Relaxed point defects in Cu2InGaS4 (I-4)

Each is one defect in a periodic cell, named by the atoms that it adds and removes. Nearby atoms may have rearranged, and its site needn't be the most stable one. Unless it was free, the lattice is the bulk crystal's, which may come from another functional.

Ga in place of one Cu atom (Cu11Ga7In6S24, charge +2), loosely relaxed in r2SCAN:
48
Lattice="2.7081 -8.1242 -5.4199 2.7081 8.1242 -5.4199 8.1242 -2.7081 5.4199" pbc="T T T"
Cu 5.429 -2.713 -8.144
Ga 8.147 -0.062 -8.076
S 3.969 -3.954 -6.853
S 3.994 1.436 -6.859
S 6.824 -1.44 -6.841
In 5.482 -5.344 -5.485
Ga 2.707 -8.116 -5.419
Cu 8.094 -2.731 -5.426
In 5.405 0.007 -5.395
In 10.763 0.06 -5.358
Cu 2.715 2.686 -5.425
In 5.486 5.345 -5.353
S 3.996 -6.843 -4.019
S 6.841 -3.975 -3.975
S 12.249 -3.981 -4.024
S 9.371 -1.454 -4.015
S 3.97 -1.437 -3.989
S 6.853 1.443 -4
S 3.972 3.96 -4.001
Cu 2.686 -5.402 -2.728
Cu 8.131 -5.41 -2.714
Ga 5.408 -2.69 -2.709
Ga 10.786 -2.644 -2.675
Cu 2.716 0.003 -2.694
Cu 8.115 -0.006 -2.716
Ga 5.416 2.691 -2.727
Ga 10.765 2.683 -2.745
Cu 8.118 5.396 -2.697
S 4.14 -4.151 -1.453
S 9.56 -9.538 -1.411
S 6.678 -6.684 -1.447
S 9.568 -4.133 -1.447
S 1.277 -1.282 -1.399
S 6.684 -1.276 -1.427
S 4.159 1.269 -1.421
S 9.569 1.253 -1.43
S 6.668 4.135 -1.429
In 8.063 2.64 -0.068
Cu 5.41 -5.413 -0.009
Cu 10.83 -5.39 -0.007
In 8.121 -2.706 -0.022
Cu 5.429 -0.004 -0.001
S 9.554 -6.649 1.419
S 6.683 -4.136 1.415
S 4.161 -1.263 1.44
S 9.571 -1.292 1.418
S 6.693 1.253 1.441
Ga 8.199 0.033 2.655

Ga in place of one Cu atom (Cu11Ga7In6S24, charge +1, atomic moments summing to 0.7 μB), loosely relaxed in r2SCAN:
48
Lattice="2.7081 -8.1242 -5.4199 2.7081 8.1242 -5.4199 8.1242 -2.7081 5.4199" pbc="T T T"
Cu 5.439 -2.723 -8.121
Ga 8.141 -0.022 -8.105
Cu 5.402 2.704 -8.127
S 6.852 -1.428 -6.853
S 3.977 -3.969 -6.84
S 3.978 1.429 -6.84
In 5.456 -5.366 -5.441
Cu 8.116 -2.706 -5.418
In 5.428 0.004 -5.421
In 10.787 0.038 -5.399
Cu 2.707 2.695 -5.415
Cu 8.123 2.705 -5.398
In 5.487 5.34 -5.39
S 4.028 -6.831 -3.988
S 6.853 -3.96 -3.986
S 4.003 -1.448 -4.021
S 9.393 -1.436 -4.001
S 6.843 1.445 -3.99
S 3.985 3.972 -4.003
S 12.133 -4.052 -3.867
Cu 2.753 0.026 -2.752
Cu 8.123 -5.413 -2.711
Ga 5.422 -2.691 -2.707
Cu 8.125 0.004 -2.706
Ga 5.415 2.712 -2.716
Ga 10.827 2.651 -2.748
Ga 10.755 -2.684 -2.633
S 9.501 -9.435 -1.504
S 1.427 -1.398 -1.53
S 6.681 -6.68 -1.428
S 4.17 -4.162 -1.447
S 9.51 -4.139 -1.384
S 6.685 -1.27 -1.42
S 4.149 1.293 -1.43
S 9.569 1.274 -1.417
S 6.671 4.159 -1.439
Ga 10.789 5.328 -0.051
Cu 10.823 -5.41 -0.002
In 8.085 -2.701 0.03
Cu 5.411 0.001 -0.014
In 8.076 2.696 -0.049
S 9.566 -6.706 1.403
S 4.135 -1.256 1.406
S 9.543 -1.263 1.431
S 6.674 1.289 1.396
S 6.688 -4.159 1.457
Ga 8.153 0.078 2.649
Cu 5.4 -2.697 2.702

Ga in place of one In atom (Cu12Ga7In5S24, charge -2), relaxed in r2SCAN:
48
Lattice="2.7081 -8.1242 -5.4199 2.7081 8.1242 -5.4199 8.1242 -2.7081 5.4199" pbc="T T T"
Cu 5.417 -2.655 -8.109
Ga 8.119 -0.041 -8.067
Cu 5.429 2.672 -8.1
S 4.054 -4.027 -6.796
S 4.06 1.34 -6.768
S 6.733 -1.317 -6.722
In 5.446 -5.462 -5.361
Cu 2.813 -2.661 -5.431
Ga 5.405 0.048 -5.433
In 10.873 -0.05 -5.385
Cu 8.07 2.694 -5.38
In 5.399 5.427 -5.352
Cu 8.047 -2.708 -5.344
Cu 2.704 7.986 -5.348
S 4.107 -1.344 -4.067
S 6.712 1.397 -4.061
S 3.868 3.987 -4.069
S 3.994 -6.91 -3.968
S 12.191 -4.09 -4.016
S 9.446 -1.513 -3.995
S 6.862 -4.011 -3.924
Cu 8.114 0.026 -2.808
Ga 10.928 -2.783 -2.725
Ga 5.444 -2.661 -2.708
Cu 2.773 0.01 -2.707
Ga 5.381 2.83 -2.748
Cu 8.126 -5.438 -2.588
S 6.333 4.615 -1.788
S 9.77 1.077 -1.612
S 1.316 -1.296 -1.458
S 4.15 -4.09 -1.42
S 9.583 -4.116 -1.377
S 6.729 -1.244 -1.428
S 4.193 1.332 -1.432
S 9.593 -9.648 -1.349
S 6.664 -6.739 -1.337
In 7.792 2.579 -0.409
In 8.126 -2.7 0.028
Cu 10.818 -0.089 0.006
Cu 5.532 0.109 0.004
S 4.14 -1.149 1.34
S 9.669 -6.692 1.362
S 6.719 -4.186 1.433
S 9.542 -1.282 1.472
S 6.672 1.191 1.666
Cu 5.47 -2.642 2.64
Ga 8.195 -5.498 2.696
Ga 8.113 -0.026 2.812

In in place of one S atom (Cu12Ga6In7S23, charge +1), loosely relaxed in r2SCAN:
48
Lattice="2.7081 -8.1242 -5.4199 2.7081 8.1242 -5.4199 8.1242 -2.7081 5.4199" pbc="T T T"
Cu 5.546 -2.645 -8.166
Ga 8.062 -0.168 -7.916
Cu 5.1 3.032 -7.809
S 3.953 -3.828 -7.035
S 4.045 1.35 -6.807
S 6.905 -1.65 -6.62
In 5.234 -5.331 -5.555
Cu 2.74 -2.698 -5.465
In 10.809 -0.003 -5.394
Cu 2.783 2.724 -5.44
Cu 8.224 -2.913 -5.271
In 5.503 -0.085 -5.334
S 6.792 -4.089 -3.97
S 12.348 -3.928 -4.009
S 3.976 -1.467 -3.983
S 9.427 -1.472 -3.969
S 6.876 1.446 -3.979
S 4.047 3.991 -4.012
In 3.656 -6.924 -3.879
Cu 8.134 -5.447 -2.692
Ga 5.443 -2.731 -2.739
Ga 10.84 -2.72 -2.701
Cu 8.141 -0.007 -2.706
Cu 2.769 0.058 -2.733
Ga 5.446 2.714 -2.69
S 9.536 -9.437 -1.532
S 1.32 -1.249 -1.462
S 9.631 1.272 -1.461
S 6.705 -6.731 -1.409
S 4.163 -4.135 -1.395
S 9.554 -4.133 -1.449
S 6.666 -1.272 -1.442
S 4.139 1.341 -1.428
S 6.766 4.136 -1.431
Cu 10.499 5.215 -0.363
Cu 5.448 -5.452 -0.003
In 2.754 -2.656 0.042
In 8.136 -2.669 -0.036
Cu 5.393 0.016 -0.038
In 8.182 2.68 -0.034
S 6.689 1.305 1.349
S 9.56 -6.633 1.383
S 6.708 -4.122 1.383
S 4.146 -1.215 1.446
S 9.587 -1.248 1.378
Ga 8.162 0.086 2.599
Ga 8.121 -5.364 2.682
Cu 5.424 -2.693 2.652

In in place of one S atom (Cu12Ga6In7S23, charge +3), relaxed in r2SCAN:
48
Lattice="2.7081 -8.1242 -5.4199 2.7081 8.1242 -5.4199 8.1242 -2.7081 5.4199" pbc="T T T"
Cu 5.46 -2.756 -8.122
Ga 8.334 -0.221 -7.926
Cu 5.099 3.069 -7.824
S 3.952 -3.932 -6.866
S 4.05 1.35 -6.873
S 6.882 -1.526 -6.78
In 5.497 -5.299 -5.554
Cu 2.78 2.709 -5.479
In 10.815 0.022 -5.374
In 5.397 5.431 -5.386
Cu 8.159 -2.839 -5.328
In 5.48 -0.039 -5.327
S 12.309 -3.994 -3.983
S 9.402 -1.451 -3.992
S 3.971 -1.439 -3.996
S 6.89 1.447 -3.988
S 4.007 3.953 -4.004
S 6.817 -4.011 -3.938
In 3.486 -6.949 -3.833
Cu 8.164 -5.423 -2.716
Ga 5.398 -2.673 -2.703
Ga 10.802 -2.737 -2.729
Cu 8.14 0.001 -2.712
Cu 2.743 0.05 -2.739
Ga 5.456 2.712 -2.722
S 9.538 -9.453 -1.483
S 1.307 -1.246 -1.455
S 9.616 1.268 -1.474
S 6.709 -6.68 -1.43
S 4.156 -4.12 -1.396
S 9.558 -4.129 -1.438
S 6.685 -1.258 -1.445
S 4.164 1.282 -1.442
S 6.723 4.142 -1.433
Cu 10.477 5.173 -0.326
In 8.15 2.653 -0.057
Cu 5.438 -5.436 -0.006
Cu 10.844 -5.367 -0.037
In 8.135 -2.665 -0.026
Cu 5.436 0.028 -0.027
S 9.553 -6.607 1.378
S 6.694 -4.12 1.383
S 4.203 -1.262 1.388
S 9.602 -1.245 1.376
S 6.714 1.288 1.398
Ga 8.184 0.043 2.628
Ga 8.102 -5.358 2.69
Cu 5.443 -2.713 2.688

In in place of one S atom (Cu12Ga6In7S23, charge -1), loosely relaxed in r2SCAN:
48
Lattice="2.7081 -8.1242 -5.4199 2.7081 8.1242 -5.4199 8.1242 -2.7081 5.4199" pbc="T T T"
Cu 5.498 -2.682 -8.081
Cu 5 3.002 -7.694
S 4.019 -3.954 -6.902
S 6.938 -1.539 -6.733
S 3.898 1.34 -6.644
Cu 8.197 -2.803 -5.357
Cu 2.783 -2.744 -5.422
In 5.506 -0.111 -5.385
In 5.369 -5.601 -5.334
In 10.92 -0.017 -5.339
Cu 2.67 2.758 -5.343
S 12.216 -4.08 -3.995
S 6.901 -4.016 -3.956
S 4.019 -1.485 -3.954
S 9.467 -1.471 -3.957
S 6.895 1.418 -4.012
S 4.023 3.981 -3.984
In 3.336 -6.852 -3.912
Cu 8.037 5.385 -2.795
Ga 5.336 -7.998 -2.695
Cu 8.145 -5.442 -2.664
Ga 5.471 -2.777 -2.726
Ga 10.853 -2.744 -2.671
Cu 2.759 0.009 -2.704
Cu 8.141 -0.036 -2.712
Ga 5.45 2.669 -2.728
Ga 10.777 2.782 -2.683
S 9.445 -9.521 -1.567
S 4.232 1.261 -1.478
S 4.159 -4.183 -1.401
S 9.596 -4.169 -1.395
S 6.71 -1.321 -1.425
S 1.268 -1.238 -1.41
S 9.567 1.275 -1.428
S 6.715 4.098 -1.434
S 6.8 -6.733 -1.336
Cu 10.397 5.151 -0.315
Cu 5.467 -5.466 -0.011
In 2.728 -2.694 0.022
In 8.163 -2.712 -0.001
Cu 5.414 -0.052 -0.023
In 8.051 2.612 0.01
S 6.681 -4.127 1.399
S 4.11 -1.258 1.408
S 6.656 1.21 1.434
S 9.534 -6.57 1.49
S 9.551 -1.278 1.459
Ga 8.156 0.043 2.731

In in place of one S atom (Cu12Ga6In7S23, charge -3), loosely relaxed in r2SCAN:
48
Lattice="2.7081 -8.1242 -5.4199 2.7081 8.1242 -5.4199 8.1242 -2.7081 5.4199" pbc="T T T"
Cu 5.515 -2.731 -8.073
Cu 5.221 2.915 -7.706
S 4.02 -3.995 -6.886
S 6.973 -1.52 -6.737
S 3.854 1.354 -6.666
Cu 8.096 -2.889 -5.361
Cu 2.761 -2.807 -5.403
In 5.482 -0.112 -5.449
In 5.345 -5.73 -5.35
In 10.949 -0.108 -5.341
In 4.656 6.497 -4.676
S 6.881 1.411 -4.077
S 4.049 4.016 -4.072
S 12.142 -4.109 -4.01
S 4.045 -1.514 -4.014
S 9.436 -1.528 -3.995
S 6.831 -4.081 -3.936
In 3.511 -7.008 -3.769
Cu 8.117 -0.055 -2.789
Cu 2.797 0.022 -2.807
Ga 5.429 2.704 -2.83
Ga 5.66 -7.881 -2.688
Cu 8.168 -5.448 -2.67
Ga 5.365 -2.875 -2.655
Ga 10.827 -2.758 -2.661
Cu 8.147 5.309 -2.696
S 1.262 -1.322 -1.743
S 9.56 -9.599 -1.478
S 6.724 -1.347 -1.484
S 4.266 1.248 -1.55
S 9.531 1.264 -1.498
S 9.589 -4.175 -1.365
S 6.688 4.069 -1.444
S 6.899 -6.645 -1.185
S 4.024 -3.945 -1.241
Cu 10.669 5.117 -0.253
Cu 5.333 -5.376 -0.116
Cu 5.431 -0.082 -0.089
In 8.115 -2.715 0.01
Cu 10.764 0.113 0.031
In 8.032 2.587 -0.014
S 6.65 -4.179 1.352
S 9.539 -1.243 1.409
S 6.651 1.184 1.437
S 9.577 -6.726 1.465
S 4.33 -1.27 1.515
Ga 8.083 -5.441 2.584
Ga 8.151 0.013 2.743

In in place of one S atom (Cu12Ga6In7S23, charge +2, atomic moments summing to 0.7 μB), loosely relaxed in r2SCAN:
48
Lattice="2.7081 -8.1242 -5.4199 2.7081 8.1242 -5.4199 8.1242 -2.7081 5.4199" pbc="T T T"
Cu 5.51 -2.679 -8.146
Ga 8.184 -0.193 -7.927
Cu 5.093 3.037 -7.821
S 3.957 -3.876 -6.966
S 4.052 1.341 -6.837
S 6.907 -1.609 -6.679
In 5.336 -5.331 -5.539
Cu 2.73 -2.686 -5.465
Cu 2.795 2.717 -5.464
In 10.811 0.01 -5.389
Cu 8.146 2.676 -5.421
Cu 8.202 -2.895 -5.287
In 5.497 -0.069 -5.326
S 6.787 -4.047 -3.957
S 12.331 -3.952 -3.999
S 3.968 -1.456 -3.992
S 9.418 -1.457 -3.977
S 6.878 1.447 -3.977
S 4.027 3.979 -4.007
In 3.601 -6.94 -3.849
Cu 8.133 -5.435 -2.709
Ga 5.409 -2.701 -2.713
Ga 10.819 -2.729 -2.713
Cu 8.141 -0.001 -2.705
Cu 2.759 0.058 -2.741
Ga 5.445 2.717 -2.699
S 9.539 -9.436 -1.507
S 1.314 -1.246 -1.46
S 9.631 1.271 -1.469
S 6.703 -6.708 -1.418
S 4.154 -4.135 -1.395
S 9.552 -4.135 -1.449
S 6.67 -1.262 -1.444
S 4.145 1.315 -1.431
S 6.753 4.142 -1.435
Cu 10.493 5.207 -0.343
In 2.727 -2.671 0.036
In 8.136 -2.665 -0.035
Cu 5.41 0.025 -0.033
In 8.172 2.668 -0.048
S 9.555 -6.625 1.377
S 6.702 -4.121 1.377
S 4.178 -1.237 1.425
S 9.598 -1.243 1.37
S 6.7 1.303 1.37
Ga 8.173 0.069 2.604
Ga 8.112 -5.359 2.68
Cu 5.445 -2.701 2.672

In in place of one S atom (Cu12Ga6In7S23, charge -2, atomic moments summing to 0.5 μB), loosely relaxed in r2SCAN:
48
Lattice="2.7081 -8.1242 -5.4199 2.7081 8.1242 -5.4199 8.1242 -2.7081 5.4199" pbc="T T T"
Cu 5.48 -2.684 -8.101
Cu 5.084 2.949 -7.768
S 4.006 -3.96 -6.908
S 6.919 -1.547 -6.743
S 3.88 1.36 -6.655
Cu 8.202 -2.78 -5.359
Cu 2.778 -2.748 -5.416
In 5.489 -0.095 -5.421
In 5.36 -5.583 -5.291
S 12.193 -4.084 -4.013
S 4.028 -1.481 -3.961
S 9.48 -1.459 -3.961
S 6.887 1.414 -4.026
S 4.028 3.989 -3.999
In 3.39 -6.864 -3.922
S 6.929 -3.991 -3.933
Cu 8.049 5.361 -2.765
Ga 5.335 -8.009 -2.734
Ga 5.465 -2.781 -2.714
Ga 10.856 -2.746 -2.672
Cu 2.754 0.006 -2.706
Cu 8.144 -0.028 -2.716
Ga 5.445 2.671 -2.742
Cu 8.125 -5.463 -2.64
S 9.462 -9.572 -1.549
S 4.222 1.276 -1.485
S 9.587 -4.168 -1.39
S 4.14 -4.131 -1.37
S 1.262 -1.257 -1.441
S 6.71 -1.309 -1.426
S 9.551 1.294 -1.426
S 6.705 4.087 -1.427
S 6.783 -6.76 -1.318
Cu 10.502 5.173 -0.253
Cu 5.451 -5.461 -0.029
In 8.154 -2.711 0.004
In 2.729 -2.639 0.028
Cu 5.391 -0.058 -0.037
In 8.028 2.6 0.042
In 8.253 -8.14 0.074
Cu 10.782 0.068 0.068
S 6.662 -4.13 1.385
S 4.144 -1.27 1.444
S 9.531 -6.565 1.499
S 9.543 -1.271 1.46
S 6.627 1.182 1.452
Ga 8.069 -5.344 2.716
Ga 8.134 0.02 2.756

In in place of one Cu atom (Cu11Ga6In7S24, charge +2), relaxed in r2SCAN:
48
Lattice="2.7081 -8.1242 -5.4199 2.7081 8.1242 -5.4199 8.1242 -2.7081 5.4199" pbc="T T T"
Cu 5.41 -2.715 -8.137
Ga 8.179 -0.043 -8.082
In 5.414 2.705 -8.127
S 3.967 -3.977 -6.858
S 6.853 -1.449 -6.86
S 3.887 1.315 -6.741
In 5.503 -5.345 -5.521
Cu 2.733 -2.68 -5.457
In 10.76 -0.083 -5.498
Cu 8.123 -2.724 -5.427
Cu 8.162 2.668 -5.38
In 5.486 -0.076 -5.341
In 5.336 5.49 -5.316
S 4.082 -6.938 -4.12
S 6.858 -3.98 -3.984
S 12.261 -3.99 -4.006
S 3.97 -1.456 -3.987
S 9.378 -1.447 -3.992
S 6.857 1.441 -3.986
S 3.977 3.954 -3.981
Ga 10.768 -2.79 -2.775
Cu 8.136 -5.421 -2.718
Ga 5.476 -2.647 -2.747
Cu 2.717 0.018 -2.721
Cu 8.124 0.002 -2.703
Ga 5.434 2.711 -2.699
Ga 10.757 2.765 -2.656
Cu 8.122 5.411 -2.708
S 9.567 -9.56 -1.448
S 6.684 -6.677 -1.435
S 9.54 -4.145 -1.42
S 1.286 -1.268 -1.446
S 6.696 -1.264 -1.415
S 4.166 1.263 -1.444
S 9.56 1.271 -1.425
S 6.694 4.138 -1.425
S 4.226 -4.035 -1.307
In 8.131 -2.688 0.009
Cu 5.423 0.005 -0.003
Cu 10.796 0.025 0.034
In 8.105 2.693 -0.003
Cu 10.79 5.373 -0.047
S 9.446 -6.603 1.316
S 6.689 -4.133 1.416
S 4.162 -1.256 1.43
S 9.55 -1.265 1.436
S 6.687 1.265 1.421
Ga 8.116 0.011 2.695

One Cu vacancy (Cu31Ga16In16S64, charge -1), relaxed in r2SCAN:
127
Lattice="10.8323 10.8323 0 -10.8323 10.8323 0 0 10.8323 10.8398" pbc="T T T"
Cu -0.016 5.405 0.015
In 2.705 8.114 0.006
Cu -10.802 10.843 0.022
In -2.698 18.96 0.008
In -2.672 2.74 0.053
In -8.159 13.501 0.058
S -4.149 6.707 1.428
S 1.285 6.689 1.432
S -6.685 9.556 1.422
S -1.281 9.57 1.416
S 4.135 9.575 1.416
S -4.136 12.108 1.426
S 1.282 12.109 1.427
S 6.698 12.102 1.421
S -6.699 14.991 1.414
S -1.283 14.985 1.419
S 4.136 14.986 1.42
S -4.137 17.519 1.423
S 1.279 17.524 1.425
S -1.286 20.406 1.426
S -1.273 4.165 1.45
S -9.567 12.099 1.471
Ga -2.691 5.417 2.676
Cu -0.003 8.122 2.712
Cu 5.416 8.129 2.698
Ga -8.14 10.836 2.681
Ga -2.707 10.832 2.706
Ga 2.712 10.835 2.712
Cu -5.425 13.546 2.707
Cu -0.002 13.543 2.71
Cu 5.424 13.542 2.708
Ga -8.124 16.238 2.738
Ga -2.709 16.251 2.711
Ga 2.709 16.253 2.708
Cu 0.001 18.967 2.713
Cu 5.415 18.959 2.721
Ga -2.702 21.685 2.741
S -1.437 6.843 4
S -3.967 9.406 3.997
S 1.443 9.408 3.994
S -6.854 12.257 3.989
S -1.434 12.26 3.996
S 3.984 12.263 3.999
S -9.372 14.812 3.957
S -3.974 14.823 3.996
S 1.442 14.824 3.994
S 6.867 14.828 3.987
S -6.836 17.694 3.994
S -1.434 17.677 3.996
S 3.978 17.676 4
S -3.986 20.229 3.991
S 1.449 20.238 4.001
S -1.437 23.106 3.955
Cu -2.697 8.121 5.423
In -5.42 10.834 5.409
In 0.005 10.829 5.426
Cu -2.703 13.538 5.422
Cu 2.713 13.54 5.423
Cu -8.127 13.561 5.401
In -10.792 16.208 5.362
In -5.423 16.249 5.419
In 0 16.245 5.425
In 5.428 16.236 5.411
Cu -8.119 18.952 5.421
Cu -2.704 18.958 5.419
Cu 2.711 18.953 5.424
In -5.405 21.658 5.421
In -0.031 21.695 5.361
Cu -2.686 24.346 5.399
S -3.989 12.274 6.843
S 1.426 12.281 6.847
S -6.84 14.808 6.848
S -9.414 17.685 6.83
S -3.989 17.693 6.842
S 1.428 17.69 6.848
S 6.843 17.695 6.84
S -1.419 20.24 6.835
S 3.99 20.23 6.847
S -3.992 23.118 6.841
S 1.422 23.105 6.821
S -1.419 25.654 6.829
S -1.428 9.401 6.854
S -1.427 14.813 6.854
S 3.988 14.819 6.85
S -6.846 20.235 6.851
Cu -2.704 10.841 8.141
Cu 2.705 10.838 8.14
Ga -5.407 13.548 8.134
Cu 2.703 16.244 8.142
Cu 8.13 16.247 8.118
Cu -8.126 16.251 8.121
Cu -2.709 16.251 8.137
Ga -10.825 18.95 8.124
Ga -5.416 18.96 8.129
Ga -0.004 18.969 8.121
Ga 5.417 18.958 8.129
Cu -2.706 21.669 8.12
Cu 2.701 21.672 8.117
Ga -5.424 24.368 8.136
Ga 0.004 24.376 8.106
Ga 0.001 13.542 8.151
S -1.27 12.122 9.432
S -4.136 14.962 9.424
S 1.278 14.962 9.433
S -6.683 17.531 9.41
S -1.257 17.536 9.408
S 4.152 17.532 9.413
S -9.566 20.382 9.416
S -4.14 20.387 9.411
S 1.278 20.387 9.411
S 6.689 20.385 9.416
S -1.261 22.95 9.405
S 4.149 22.947 9.406
S -6.69 22.957 9.426
S -4.139 25.802 9.408
S 1.273 25.801 9.409
S -1.268 28.363 9.411
Cu -5.408 16.248 10.837
In -2.708 18.944 10.835
In -8.119 18.96 10.837
Cu -5.414 21.662 10.837
Cu 0.007 21.664 10.834
Cu 5.422 21.667 10.834
In -2.705 24.366 10.832
In 2.712 24.371 10.833
Cu -5.411 27.074 10.834
Cu 0.005 27.078 10.835
